Relaxed structures from a DFT study of interstitial O near the interface of amorphous SiO2 on amorphous InGaZnO4

They can include metastable forms and reference structures, such as a clean host or a free molecule. Learned potentials proposed many of the starting structures, and made any amorphous part.

A periodic cell (Ga20In20O151Si35Zn20, charge +1, net moment 1 μB), relaxed in r2SCAN:
246
Lattice="11 0 0 0 11 0 0 0 26.3236" pbc="T T T"
O 6.79 4.591 0.014
O 7.48 9.949 0.054
Si 9.155 10.053 0.102
O 1.259 7.579 0.294
O 6.641 1.922 0.418
O 9.579 0.506 0.529
O 4.559 3.773 0.55
Zn 0.338 5.749 0.545
Zn 8.789 2.176 0.62
Ga 6.22 0.176 0.705
O 2.129 2.525 0.695
O 2.087 10.45 0.746
In 5.255 5.83 0.865
O 9.41 6.034 0.891
O 9.754 8.995 1.221
O 6.401 7.614 1.311
Ga 0.555 8.643 1.82
Zn 2.984 3.88 1.971
In 8.509 7.4 2.03
In 1.99 0.985 2.136
O 1.043 4.732 2.146
O 9.066 3.244 2.201
O 2.35 7.613 2.324
O 6.193 10.692 2.472
Zn 5.522 8.85 2.642
O 4.421 5.356 2.72
Ga 10.747 3.534 2.845
O 3.256 8.38 2.928
O 10.753 7.326 3.036
O 0.832 9.992 3.128
O 0.434 1.871 3.203
O 6.057 2.736 3.163
O 3.568 10.918 3.197
O 3.129 2.552 3.421
Zn 7.923 2.434 3.487
O 8.136 8.501 3.75
Ga 5.698 4.422 3.765
O 7.149 5.586 3.898
Zn 0.837 5.873 3.896
Zn 7.551 10.304 3.93
In 5.09 1.079 3.98
Zn 4.023 6.755 4.078
Ga 2.381 9.919 4.145
O 8.646 0.827 4.294
O 5.336 8.089 4.423
O 10.486 4.42 4.51
In 10.723 0.599 4.691
In 10.011 8.17 4.799
O 2.476 6.083 4.918
Zn 6.971 7.295 5.113
Ga 2.659 2.2 5.165
O 1.844 0.523 5.343
O 6.231 10.828 5.283
O 4.856 4.607 5.425
In 8.547 4.852 5.351
O 7.355 3.128 5.565
O 2.761 8.968 5.634
O 10.638 9.824 5.765
O 4.354 1.863 5.875
O 8.725 6.87 5.88
O 0.277 6.97 6.048
Zn 5.152 9.297 6.047
O 1.947 3.524 6.28
Ga 3.231 4.943 6.321
In 8.015 1.244 6.42
O 10.204 1.822 6.351
Zn 10.967 3.612 6.417
Ga 1.969 7.514 6.486
Ga 5.715 3.51 6.73
O 6.327 7.919 7.037
In 2.08 10.456 7.246
O 9.528 4.728 7.292
O 3.117 6.398 7.418
Ga 10.082 6.591 7.477
O 8.258 10.482 7.489
O 6.199 1.823 7.614
O 4.3 10.134 7.585
Ga 4.571 0.96 7.668
O 6.659 4.902 7.658
Zn 10.13 9.791 7.657
O 4.066 3.887 7.881
Ga 7.612 8.831 7.986
O 2.797 1.265 8.134
O 1.617 8.59 8.103
O 9.31 8.09 8.277
Zn 10.418 1.622 8.406
Ga 2.446 3.02 8.446
Zn 5.73 6.596 8.432
O 8.55 2.213 8.47
O 0.407 10.969 8.469
Ga 8.015 4.025 8.617
O 0.604 3.238 8.741
O 0.45 6.114 8.726
Ga 6.856 1.474 9.433
In 2.329 6.977 9.382
O 4.383 7.65 9.505
O 5.064 0.721 9.682
Ga 10.818 4.675 9.655
O 6.904 9.103 9.669
In 4.813 9.62 9.804
O 6.668 3.306 9.928
Zn 4.883 4.108 9.859
O 8.984 4.95 9.911
Zn 0.957 9.692 10.017
O 3.166 3.04 10.232
O 6.292 6.102 10.429
O 3.51 5.561 10.563
O 2.868 10.144 10.748
O 10.331 10.395 10.842
O 7.685 0.713 10.884
In 3.166 1.147 11.005
In 8.398 9.664 10.997
O 1.396 8.027 11.053
Ga 7.95 5.862 11.219
O 0.558 5.001 11.316
Ga 4.787 6.743 11.332
O 9.774 2.564 11.404
Zn 2.383 4.28 11.519
O 8.963 7.334 11.668
Ga 10.584 0.95 11.837
In 7.742 2.665 11.847
O 1.286 1.652 11.958
O 4.78 8.528 12.035
O 5.694 2.534 12.342
In 0.147 6.943 12.335
Zn 10.575 3.88 12.605
O 7.614 4.665 12.582
In 2.7 8.962 12.735
O 7.596 9.494 12.906
O 3.596 1.132 13.077
O 4.568 5.747 13.074
O 9.916 0.092 13.396
O 2.455 4.194 13.449
O 2.189 6.894 13.368
Si 5.105 1.562 13.541
Ga 5.752 9.219 13.545
O 5.925 0.158 13.641
O 10.226 5.542 13.628
Zn 8.514 7.89 13.583
O 10.414 8.426 13.677
O 1.362 10.207 13.739
Zn 7.9 0.22 13.823
In 5.959 4.247 13.9
Si 3.111 5.65 13.89
In 1.895 2.068 13.999
O 8.205 2.129 14.011
O 10.845 2.72 14.128
Si 10.828 9.925 14.131
O 6.591 7.748 14.396
O 4.053 9.242 14.499
O 5.103 2.56 14.784
Si 9.457 2.588 14.967
Si 9.743 5.492 15.172
O 8.628 6.684 15.384
O 9.072 4.067 15.517
O 3.401 5.671 15.48
O 6.35 5.302 15.555
Si 6.969 6.747 15.626
O 10.344 10.064 15.691
O 2.062 2.048 15.98
O 0.015 5.729 16.118
Si 4.017 9.724 16.069
O 9.71 1.589 16.206
O 5.343 10.633 16.239
O 7.864 10.818 16.406
O 2.702 10.545 16.497
Si 9.475 0.047 16.633
Si 3.554 5.142 17.012
O 6.626 7.427 17.047
Si 2.423 1.027 17.146
O 4.352 3.762 17.069
O 4.198 8.494 17.085
Si 6.477 0.218 17.207
O 6.278 1.813 17.379
O 2.051 4.979 17.621
Si 0.539 5.553 17.624
Si 4.925 2.544 17.932
Si 5.227 7.528 17.869
O 3.751 1.432 18.005
O 4.414 6.143 17.961
O 1.216 0.958 18.226
O 9.862 10.805 18.171
O 0.531 7.045 18.261
O 10.532 4.602 18.479
O 6.433 10.542 18.678
Si 10.854 0.754 19.046
O 10.006 2.12 19.279
O 5.691 8.104 19.322
O 5.328 3.094 19.414
O 2.56 8.179 19.578
Si 10.266 3.635 19.748
Si 1.129 7.426 19.697
Si 5.838 9.637 19.872
O 4.321 10.009 20.333
O 3.052 3.959 20.372
O 0.181 0.066 20.464
O 1.355 6.06 20.523
O 0.127 8.416 20.494
Si 4.632 3.849 20.642
O 0.574 3.565 20.679
O 9.049 4.195 20.702
O 5.141 5.38 20.836
Si 3.284 8.887 20.851
Si 1.737 4.59 21.04
O 6.728 9.832 21.202
Si 0.545 9.755 21.322
O 3.98 7.702 21.736
O 2.125 9.646 21.689
O 4.885 3.037 22.022
Si 4.937 6.437 22.037
Si 8.747 4.005 22.28
O 6.428 6.959 22.346
O 7.464 3.069 22.509
O 1.903 4.721 22.635
O 10.758 9.813 22.715
Si 6.693 10.384 22.741
O 6.024 0.855 22.861
O 8.828 8.031 22.922
Si 6.039 2.454 22.981
O 10.078 3.44 22.999
O 8.436 5.419 23.124
O 8.26 10.599 23.146
O 4.333 5.612 23.331
Si 7.727 6.916 23.255
Si 9.379 9.48 23.439
O 5.97 9.348 23.725
Si 2.871 5.088 23.852
O 5.727 2.918 24.512
Si 10.499 3.424 24.566
O 2.269 6.377 24.648
O 0.68 2.354 24.809
O 2.905 3.74 24.767
O 7.361 6.955 24.856
O 2.78 9.129 24.987
O 9.678 9.441 25.024
O 2.955 0.966 25.065
O 10.824 4.921 25.147
O 9.065 3.144 25.323
Si 2.2 2.398 25.398
In 8.597 5.253 25.528
Si 2.592 7.629 25.617
In 5.985 8.523 25.568
Si 3.109 10.512 25.823
Si 5.876 3.234 26.087
O 4.139 7.323 26.183
O 4.724 10.34 26.272

A periodic cell (Ga20In20O151Si35Zn20, charge +2), relaxed in r2SCAN:
246
Lattice="11 0 0 0 11 0 0 0 26.3236" pbc="T T T"
O 6.844 4.574 0.016
O 7.566 9.977 0.109
Si 9.244 10.094 0.083
O 4.72 10.316 0.066
O 6.706 1.921 0.405
O 9.698 0.541 0.514
O 1.479 7.502 0.49
Zn 8.826 2.175 0.589
O 4.608 3.746 0.553
Zn 0.415 5.78 0.567
Ga 6.26 0.182 0.684
O 2.119 2.49 0.733
O 2.053 10.379 0.822
In 5.34 5.821 0.91
O 9.496 6.027 0.976
O 6.524 7.547 1.217
O 9.884 9.03 1.173
Ga 0.708 8.76 1.805
Zn 3.051 3.824 1.947
In 8.54 7.518 1.931
In 1.913 0.969 2.175
O 9.121 3.211 2.199
O 1.105 4.745 2.184
O 3.574 8.019 2.22
O 6.173 10.819 2.483
O 4.395 5.283 2.715
Zn 4.948 9.317 2.709
Ga 10.762 3.612 2.878
O 2.363 8.275 2.935
O 10.863 7.46 3.05
O 0.718 10.241 3.149
O 6.075 2.769 3.194
O 3.589 10.751 3.284
O 0.539 2.029 3.393
O 3.205 2.417 3.398
Zn 7.925 2.43 3.435
O 8.153 8.525 3.727
Ga 5.676 4.439 3.801
Zn 0.883 5.963 3.823
O 7.085 5.627 3.945
Zn 3.932 6.821 3.878
Zn 7.485 10.292 3.894
In 5.046 1.138 3.987
Ga 2.242 9.9 4.191
O 8.602 0.827 4.289
O 5.223 8.183 4.374
O 10.443 4.529 4.516
In 10.676 0.614 4.676
In 9.987 8.171 4.793
O 2.483 6.132 4.924
Zn 6.909 7.376 5
Ga 2.593 2.194 5.139
O 6.205 10.856 5.285
O 1.805 0.522 5.39
O 4.823 4.573 5.449
In 8.497 4.909 5.36
O 7.332 3.165 5.621
O 2.701 8.989 5.692
O 10.616 9.834 5.771
O 4.283 1.849 5.898
O 8.658 6.93 5.895
Zn 5.08 9.306 6.015
O 0.236 7.002 6.095
O 10.16 1.855 6.347
O 1.918 3.535 6.254
Zn 10.931 3.659 6.34
Ga 3.206 4.955 6.293
In 7.95 1.247 6.387
Ga 1.946 7.499 6.478
Ga 5.699 3.525 6.751
O 6.278 7.934 6.991
O 9.493 4.756 7.309
In 2.058 10.468 7.265
O 3.058 6.38 7.437
Ga 10.041 6.622 7.5
O 8.212 10.513 7.504
Ga 4.543 0.969 7.647
O 6.168 1.833 7.631
Zn 10.08 9.82 7.634
O 4.291 10.142 7.583
O 6.616 4.914 7.714
O 4.038 3.892 7.893
Ga 7.569 8.84 7.936
O 2.785 1.249 8.222
O 1.604 8.622 8.177
O 9.27 8.127 8.304
Zn 10.397 1.661 8.357
Ga 2.434 3.028 8.45
Zn 5.707 6.604 8.407
O 8.529 2.215 8.486
O 0.357 10.991 8.48
Ga 8.008 4.031 8.612
O 0.597 3.248 8.743
O 0.399 6.154 8.769
Ga 6.856 1.454 9.434
In 2.316 6.954 9.387
O 4.377 7.632 9.495
O 6.883 9.08 9.641
O 5.079 0.696 9.708
Ga 10.803 4.677 9.652
Zn 4.88 4.116 9.83
In 4.797 9.604 9.777
O 8.969 4.918 9.942
O 6.661 3.282 9.954
Zn 0.945 9.625 9.959
O 3.172 3.042 10.242
O 6.279 6.087 10.44
O 3.493 5.562 10.571
O 2.849 10.112 10.727
O 10.343 10.332 10.823
O 7.715 0.689 10.9
In 3.153 1.121 10.934
In 8.41 9.569 10.947
O 1.386 8.014 11.07
Ga 7.936 5.864 11.216
O 0.553 4.978 11.319
Ga 4.777 6.733 11.33
O 9.804 2.535 11.394
Zn 2.388 4.268 11.52
O 8.95 7.338 11.665
Ga 10.598 0.906 11.797
In 7.779 2.69 11.822
O 1.291 1.609 11.935
O 4.77 8.512 12.039
In 0.161 6.913 12.35
O 5.742 2.52 12.377
Zn 10.611 3.847 12.611
O 7.625 4.667 12.59
In 2.697 8.957 12.729
O 7.588 9.47 12.876
O 3.617 1.093 13.021
O 4.564 5.723 13.071
O 9.906 0.054 13.35
O 2.445 4.172 13.449
O 2.192 6.878 13.369
Si 5.107 1.518 13.523
O 10.24 5.509 13.626
Zn 8.517 7.881 13.595
Ga 5.741 9.186 13.55
O 5.942 0.128 13.657
Zn 7.914 0.215 13.713
O 10.411 8.404 13.67
O 1.352 10.203 13.734
In 5.964 4.252 13.879
Si 3.108 5.627 13.894
In 1.905 2.018 13.963
O 8.212 2.103 13.992
O 10.851 2.675 14.119
Si 10.82 9.905 14.124
O 6.617 7.72 14.377
O 4.059 9.227 14.505
O 5.076 2.554 14.746
Si 9.46 2.555 14.964
Si 9.76 5.462 15.176
O 8.642 6.658 15.374
O 9.077 4.038 15.499
O 6.363 5.279 15.544
O 3.417 5.652 15.477
Si 6.986 6.723 15.628
O 10.321 10.047 15.669
O 2.144 2.027 15.935
O 0.028 5.696 16.121
Si 4.028 9.698 16.085
O 9.707 1.558 16.199
O 5.35 10.609 16.257
O 7.864 10.785 16.446
O 2.71 10.522 16.5
Si 9.469 0.019 16.644
O 4.382 3.739 17.042
Si 3.572 5.117 17.011
O 6.631 7.41 17.035
Si 2.449 1.013 17.133
O 4.203 8.459 17.087
Si 6.48 0.194 17.237
O 6.281 1.794 17.377
O 2.072 4.944 17.612
Si 0.559 5.517 17.632
Si 4.939 2.537 17.945
Si 5.24 7.503 17.88
O 3.76 1.425 18.006
O 4.44 6.11 17.959
O 1.21 0.988 18.163
O 9.898 10.77 18.166
O 0.549 7.005 18.271
O 10.559 4.552 18.469
O 6.429 10.537 18.712
Si 10.882 0.738 19.031
O 10.018 2.085 19.274
O 5.718 8.082 19.32
O 5.329 3.108 19.412
O 2.575 8.102 19.606
Si 1.122 7.39 19.721
Si 10.302 3.595 19.751
Si 5.837 9.612 19.897
O 4.309 9.967 20.319
O 0.277 0.057 20.428
O 3.089 4.029 20.409
O 0.131 8.418 20.478
O 1.291 6.034 20.574
O 0.624 3.511 20.663
Si 4.668 3.868 20.662
O 9.09 4.159 20.696
O 5.231 5.377 20.867
Si 3.298 8.834 20.868
Si 1.738 4.575 21.08
O 6.699 9.788 21.243
Si 0.577 9.746 21.309
O 2.143 9.593 21.707
O 4.019 7.674 21.758
O 4.916 3.025 22.018
Si 4.973 6.412 22.082
Si 8.789 3.987 22.276
O 6.44 6.959 22.447
O 7.501 3.054 22.512
O 1.884 4.686 22.68
O 10.773 9.854 22.685
Si 6.701 10.377 22.773
O 6.033 0.848 22.861
O 8.867 8.048 22.875
Si 6.072 2.446 22.978
O 10.122 3.426 22.999
O 8.504 5.415 23.074
O 8.276 10.611 23.126
Si 7.812 6.899 23.248
O 4.322 5.565 23.334
Si 9.401 9.498 23.407
O 6.008 9.381 23.818
Si 2.874 5.043 23.887
O 5.758 2.909 24.508
Si 10.53 3.422 24.568
O 2.279 6.318 24.72
O 0.688 2.329 24.834
O 2.922 3.682 24.791
O 7.529 6.951 24.862
O 9.708 9.47 24.992
O 2.937 0.901 25.147
O 2.807 9.073 25.072
O 10.862 4.909 25.18
O 9.087 3.159 25.313
Si 2.202 2.354 25.429
In 8.666 5.267 25.596
In 6.103 8.46 25.61
Si 2.699 7.556 25.682
Si 3.116 10.452 25.902
Si 5.924 3.23 26.078
O 4.281 7.22 26.063

A periodic cell (Ga20In20O151Si35Zn20, charge +2), relaxed in r2SCAN:
246
Lattice="11 0 0 0 11 0 0 0 26.3236" pbc="T T T"
O 6.789 4.588 0.023
O 7.489 9.953 0.073
Si 9.168 10.076 0.106
O 1.263 7.556 0.282
O 6.631 1.922 0.427
Zn 0.339 5.752 0.535
O 9.585 0.524 0.559
Zn 8.777 2.187 0.615
O 4.554 3.776 0.558
Ga 6.212 0.175 0.703
O 2.12 2.504 0.697
O 2.055 10.405 0.753
In 5.262 5.833 0.865
O 9.412 6.036 0.901
O 9.788 9.015 1.214
O 6.399 7.626 1.316
Ga 0.611 8.681 1.793
Zn 2.996 3.859 1.951
In 8.518 7.445 1.992
In 1.948 0.969 2.124
O 1.058 4.731 2.14
O 9.074 3.253 2.203
O 2.429 7.719 2.248
O 6.173 10.703 2.479
Zn 5.478 8.862 2.615
O 4.417 5.374 2.725
Ga 10.751 3.551 2.846
O 10.806 7.361 3.025
O 3.309 8.451 2.958
O 0.831 10.03 3.14
O 0.453 1.901 3.239
O 6.061 2.757 3.175
O 3.545 10.936 3.204
O 3.148 2.541 3.42
Zn 7.925 2.445 3.475
O 8.145 8.508 3.744
Ga 5.69 4.443 3.771
Zn 0.868 5.894 3.843
O 7.139 5.601 3.922
Zn 7.545 10.311 3.912
In 5.088 1.098 3.973
Zn 3.999 6.785 4.057
Ga 2.366 9.937 4.174
O 8.638 0.837 4.293
O 5.338 8.091 4.427
O 10.494 4.449 4.509
In 10.714 0.607 4.689
In 10.025 8.17 4.781
O 2.469 6.108 4.922
Zn 6.983 7.317 5.101
Ga 2.655 2.206 5.16
In 8.551 4.864 5.344
O 6.235 10.843 5.282
O 1.837 0.532 5.366
O 4.847 4.61 5.433
O 7.355 3.143 5.586
O 2.75 8.983 5.66
O 10.613 9.835 5.762
O 4.345 1.859 5.883
O 8.724 6.886 5.879
Zn 5.159 9.312 6.043
O 0.268 6.997 6.071
O 1.948 3.528 6.283
Ga 3.226 4.953 6.317
In 7.996 1.246 6.407
O 10.196 1.837 6.354
Zn 10.966 3.632 6.395
Ga 1.962 7.521 6.492
Ga 5.718 3.522 6.732
O 6.333 7.929 7.03
O 9.524 4.741 7.298
In 2.09 10.469 7.26
O 3.102 6.402 7.424
Ga 10.073 6.608 7.486
O 8.242 10.511 7.523
O 6.199 1.837 7.624
Zn 10.115 9.811 7.645
O 4.31 10.142 7.588
Ga 4.577 0.968 7.666
O 6.648 4.909 7.684
O 4.065 3.896 7.886
Ga 7.609 8.844 7.988
O 1.621 8.612 8.137
O 2.808 1.263 8.179
O 9.307 8.11 8.29
Zn 10.418 1.642 8.388
Ga 2.45 3.03 8.445
Zn 5.733 6.6 8.428
O 8.552 2.218 8.483
O 0.397 10.982 8.474
Ga 8.019 4.031 8.618
O 0.609 3.245 8.744
O 0.441 6.133 8.741
Ga 6.874 1.467 9.434
In 2.332 6.97 9.385
O 4.39 7.645 9.501
O 5.088 0.713 9.697
Ga 10.818 4.681 9.65
O 6.904 9.092 9.677
Zn 4.893 4.115 9.843
In 4.814 9.616 9.799
O 6.676 3.295 9.948
O 8.984 4.945 9.925
Zn 0.955 9.66 9.983
O 3.178 3.046 10.236
O 6.287 6.091 10.437
O 3.504 5.566 10.566
O 2.863 10.132 10.734
O 10.343 10.367 10.832
O 7.712 0.705 10.9
In 3.157 1.138 10.964
In 8.415 9.616 10.997
O 1.392 8.024 11.06
Ga 7.947 5.867 11.218
O 0.557 4.994 11.318
Ga 4.785 6.742 11.333
O 9.793 2.552 11.401
Zn 2.389 4.278 11.517
O 8.952 7.345 11.674
Ga 10.595 0.928 11.822
In 7.767 2.68 11.844
O 1.29 1.637 11.947
O 4.776 8.524 12.038
In 0.157 6.933 12.345
O 5.72 2.532 12.367
Zn 10.598 3.869 12.608
O 7.623 4.67 12.588
In 2.697 8.963 12.731
O 7.594 9.486 12.917
O 3.606 1.112 13.045
O 4.564 5.736 13.073
O 9.904 0.074 13.374
O 2.448 4.185 13.447
O 2.189 6.888 13.367
Si 5.102 1.538 13.531
O 5.931 0.144 13.65
O 10.232 5.529 13.625
Zn 8.514 7.883 13.603
Ga 5.74 9.201 13.555
O 10.41 8.419 13.676
O 1.352 10.211 13.732
Zn 7.905 0.217 13.806
In 5.961 4.259 13.885
Si 3.106 5.64 13.894
In 1.9 2.047 13.983
O 8.204 2.119 14.006
O 10.844 2.7 14.12
Si 10.821 9.919 14.131
O 6.593 7.722 14.381
O 4.047 9.235 14.5
O 5.082 2.565 14.759
Si 9.456 2.578 14.968
Si 9.75 5.482 15.173
O 8.629 6.675 15.374
O 9.071 4.058 15.506
O 3.405 5.66 15.479
O 6.357 5.284 15.554
Si 6.971 6.732 15.629
O 10.329 10.061 15.682
O 2.092 2.036 15.96
O 0.017 5.719 16.118
Si 4.011 9.713 16.077
O 9.709 1.579 16.202
O 5.337 10.624 16.235
O 7.856 10.814 16.401
O 2.694 10.533 16.498
Si 9.465 0.04 16.638
Si 3.553 5.13 17.015
O 6.621 7.42 17.038
Si 2.42 1.017 17.145
O 4.354 3.749 17.059
O 4.195 8.479 17.085
Si 6.469 0.209 17.209
O 6.264 1.805 17.368
O 2.05 4.966 17.617
Si 0.538 5.542 17.63
Si 4.919 2.537 17.941
Si 5.226 7.517 17.875
O 3.742 1.425 18.007
O 4.42 6.127 17.958
O 1.194 0.97 18.197
O 9.856 10.796 18.171
O 0.531 7.034 18.263
O 10.529 4.588 18.473
O 6.426 10.534 18.676
Si 10.847 0.752 19.044
O 9.993 2.112 19.277
O 5.699 8.095 19.32
O 5.324 3.09 19.415
O 2.559 8.155 19.586
Si 10.262 3.626 19.75
Si 1.12 7.416 19.705
Si 5.834 9.63 19.876
O 4.314 9.992 20.325
O 3.055 3.977 20.364
O 0.201 0.064 20.452
O 1.327 6.049 20.535
O 0.122 8.418 20.49
Si 4.632 3.852 20.645
O 0.578 3.545 20.669
O 9.05 4.195 20.703
O 5.159 5.376 20.84
Si 3.282 8.87 20.856
Si 1.731 4.58 21.04
O 6.72 9.831 21.205
Si 0.548 9.753 21.318
O 3.983 7.691 21.742
O 2.124 9.633 21.692
O 4.873 3.035 22.023
Si 4.942 6.427 22.044
Si 8.745 4.008 22.28
O 6.426 6.961 22.367
O 7.453 3.083 22.51
O 1.9 4.696 22.636
O 10.756 9.824 22.707
Si 6.691 10.392 22.742
O 6.02 0.862 22.862
O 8.829 8.042 22.934
Si 6.033 2.459 22.981
O 10.073 3.435 22.997
O 8.444 5.424 23.128
O 8.258 10.61 23.141
O 4.333 5.591 23.329
Si 7.735 6.919 23.262
Si 9.38 9.496 23.436
O 5.969 9.363 23.735
Si 2.874 5.059 23.849
O 5.721 2.92 24.516
Si 10.49 3.415 24.564
O 2.273 6.344 24.654
O 0.666 2.339 24.814
O 2.904 3.709 24.767
O 7.373 6.957 24.868
O 2.779 9.105 24.988
O 9.684 9.477 25.022
O 2.933 0.935 25.082
O 10.816 4.909 25.153
O 9.051 3.142 25.317
Si 2.187 2.376 25.395
In 8.597 5.251 25.532
Si 2.604 7.602 25.609
In 5.993 8.521 25.563
Si 3.094 10.482 25.832
Si 5.87 3.234 26.089
O 4.157 7.308 26.162
O 4.707 10.324 26.3

A periodic cell (Ga20In20O151Si35Zn20, charge +2, net moment 2 μB), relaxed in r2SCAN:
246
Lattice="11 0 0 0 11 0 0 0 26.3236" pbc="T T T"
O 6.847 4.577 0.015
O 4.729 10.323 0.002
O 7.559 9.965 0.089
Si 9.243 10.101 0.076
O 6.68 1.918 0.422
O 9.668 0.548 0.518
O 1.503 7.486 0.498
Zn 8.803 2.182 0.611
O 4.61 3.77 0.57
Zn 0.416 5.762 0.572
Ga 6.247 0.173 0.698
O 2.151 2.487 0.72
O 2.002 10.396 0.762
In 5.359 5.816 0.906
O 9.489 6.037 0.945
O 9.906 9.038 1.161
O 6.501 7.617 1.286
Ga 0.739 8.758 1.79
In 8.597 7.526 1.927
O 3.647 8.514 1.854
Zn 3.013 3.855 1.956
In 1.943 0.966 2.161
O 9.07 3.236 2.208
O 1.069 4.713 2.178
O 6.192 10.736 2.478
Zn 5.526 8.882 2.583
O 4.363 5.395 2.707
O 2.723 8.193 2.758
Ga 10.736 3.556 2.864
O 10.943 7.447 3.037
O 6.017 2.76 3.195
O 0.803 10.129 3.155
O 3.52 10.855 3.239
O 0.476 1.939 3.309
O 3.161 2.517 3.428
Zn 7.877 2.451 3.456
O 8.158 8.524 3.697
Ga 5.611 4.446 3.781
O 7.069 5.582 3.92
Zn 0.827 5.886 3.868
Zn 7.525 10.312 3.934
In 5.042 1.077 3.964
Zn 3.86 6.867 3.982
O 8.6 0.856 4.296
Ga 2.286 10.011 4.26
O 5.25 8.113 4.353
O 10.445 4.467 4.516
In 10.665 0.627 4.707
In 10.008 8.169 4.768
O 2.431 6.096 4.936
Zn 6.915 7.315 5.026
Ga 2.623 2.22 5.162
In 8.495 4.876 5.332
O 6.197 10.838 5.286
O 1.802 0.549 5.424
O 4.798 4.584 5.446
O 7.312 3.15 5.618
O 2.734 8.96 5.647
O 8.673 6.902 5.845
O 10.613 9.832 5.755
O 4.304 1.848 5.899
Zn 5.093 9.302 6.008
O 0.228 6.987 6.072
O 1.906 3.528 6.294
Ga 3.191 4.96 6.317
In 7.949 1.253 6.414
O 10.14 1.847 6.37
Zn 10.914 3.637 6.399
Ga 1.922 7.516 6.496
Ga 5.679 3.511 6.734
O 6.277 7.938 7.002
O 9.458 4.748 7.296
In 2.052 10.466 7.303
O 3.073 6.404 7.432
Ga 10.022 6.607 7.474
O 8.222 10.506 7.495
Zn 10.087 9.799 7.638
O 4.268 10.146 7.588
Ga 4.534 0.971 7.66
O 6.156 1.837 7.652
O 6.578 4.895 7.729
O 4.017 3.891 7.887
Ga 7.562 8.849 7.954
O 1.577 8.598 8.128
O 2.775 1.26 8.238
O 9.252 8.104 8.276
Zn 10.368 1.633 8.398
Ga 2.398 3.038 8.434
Zn 5.682 6.621 8.398
O 8.497 2.222 8.521
O 0.355 10.977 8.483
Ga 7.984 4.036 8.617
O 0.56 3.246 8.74
O 0.395 6.133 8.736
In 2.288 6.973 9.384
Ga 6.822 1.48 9.465
O 4.351 7.659 9.498
O 6.866 9.129 9.65
O 5.041 0.721 9.725
Ga 10.788 4.682 9.656
Zn 4.841 4.139 9.799
In 4.778 9.628 9.786
O 8.952 4.939 9.927
O 6.609 3.297 10.011
Zn 0.896 9.656 10.006
O 3.128 3.063 10.235
O 6.279 6.139 10.427
O 3.489 5.576 10.558
O 2.826 10.118 10.733
O 10.271 10.369 10.831
In 3.077 1.131 10.883
O 7.634 0.739 10.959
In 8.344 9.646 10.999
O 1.374 8.021 11.07
Ga 7.94 5.913 11.187
O 0.544 5.008 11.313
Ga 4.762 6.77 11.299
O 9.792 2.576 11.402
Zn 2.375 4.295 11.521
O 8.949 7.369 11.671
Ga 10.537 0.926 11.802
In 7.784 2.709 11.844
O 1.247 1.602 11.924
O 4.758 8.532 12.046
In 0.136 6.938 12.343
O 5.713 2.634 12.517
Zn 10.612 3.879 12.62
O 7.639 4.709 12.564
In 2.677 8.963 12.732
O 7.561 9.489 12.93
O 3.586 1.13 12.988
O 4.541 5.76 13.059
O 9.904 0.093 13.391
O 2.434 4.178 13.446
O 2.171 6.89 13.386
Si 5.056 1.492 13.518
O 10.227 5.54 13.636
Zn 8.522 7.9 13.602
Ga 5.735 9.17 13.566
O 5.904 0.149 13.682
O 10.421 8.436 13.68
Zn 7.9 0.222 13.81
In 6.005 4.418 13.848
O 1.36 10.243 13.752
In 1.83 1.973 13.943
Si 3.084 5.635 13.89
O 8.191 2.137 13.999
O 10.837 2.71 14.143
Si 10.823 9.936 14.136
O 6.596 7.705 14.412
O 4.042 9.225 14.512
O 5.09 2.635 14.693
Si 9.438 2.587 14.971
Si 9.765 5.486 15.187
O 8.656 6.686 15.407
O 9.066 4.069 15.512
O 3.432 5.64 15.469
O 6.386 5.282 15.591
Si 7.004 6.737 15.664
O 10.34 10.071 15.691
O 2.271 1.975 15.877
O 0.046 5.693 16.122
Si 4.013 9.669 16.097
O 9.677 1.582 16.204
O 5.327 10.601 16.257
O 7.854 10.791 16.407
Si 9.462 0.039 16.641
O 2.7 10.475 16.558
O 4.387 3.702 17.006
Si 3.584 5.095 16.997
Si 2.452 0.995 17.125
O 6.655 7.405 17.081
O 4.217 8.422 17.083
Si 6.472 0.177 17.223
O 6.257 1.776 17.364
O 2.086 4.918 17.604
Si 0.579 5.514 17.63
Si 5.246 7.477 17.896
O 3.74 1.415 18.038
Si 4.923 2.519 17.954
O 4.458 6.073 17.956
O 1.166 1.03 18.1
O 9.859 10.801 18.174
O 0.593 7.005 18.259
O 10.569 4.57 18.481
O 6.439 10.508 18.689
Si 10.871 0.763 19.015
O 10.01 2.107 19.293
O 5.701 8.068 19.34
O 5.325 3.116 19.405
O 2.603 8.109 19.609
Si 1.148 7.397 19.712
Si 10.3 3.617 19.764
Si 5.847 9.604 19.891
O 4.329 9.976 20.335
O 0.304 0.068 20.395
O 3.086 4.021 20.404
O 0.149 8.429 20.454
O 1.309 6.044 20.573
O 0.621 3.525 20.677
Si 4.664 3.873 20.659
O 9.094 4.192 20.715
O 5.218 5.386 20.86
Si 3.312 8.844 20.876
Si 1.744 4.583 21.08
O 6.734 9.805 21.218
Si 0.586 9.759 21.286
O 2.148 9.605 21.701
O 4.023 7.684 21.776
O 4.919 3.037 22.019
Si 4.975 6.416 22.082
Si 8.793 4.005 22.294
O 6.45 6.95 22.439
O 7.498 3.082 22.521
O 1.895 4.695 22.679
O 10.768 9.863 22.654
Si 6.714 10.393 22.746
O 6.045 0.863 22.844
O 8.863 8.056 22.898
Si 6.073 2.459 22.982
O 10.122 3.433 23.01
O 8.507 5.428 23.121
O 8.282 10.625 23.124
O 4.335 5.566 23.338
Si 7.802 6.915 23.271
Si 9.408 9.512 23.402
O 6.005 9.38 23.762
Si 2.887 5.038 23.887
O 5.756 2.911 24.516
Si 10.532 3.413 24.58
O 2.293 6.307 24.728
O 0.693 2.324 24.834
O 2.936 3.672 24.78
O 7.494 6.969 24.885
O 9.727 9.492 24.984
O 2.941 0.897 25.117
O 2.821 9.056 25.057
O 10.868 4.9 25.187
O 9.086 3.148 25.32
Si 2.212 2.347 25.418
In 8.67 5.256 25.572
In 6.074 8.501 25.568
Si 2.714 7.549 25.679
Si 3.108 10.449 25.88
Si 5.915 3.231 26.088
O 4.307 7.207 26.052
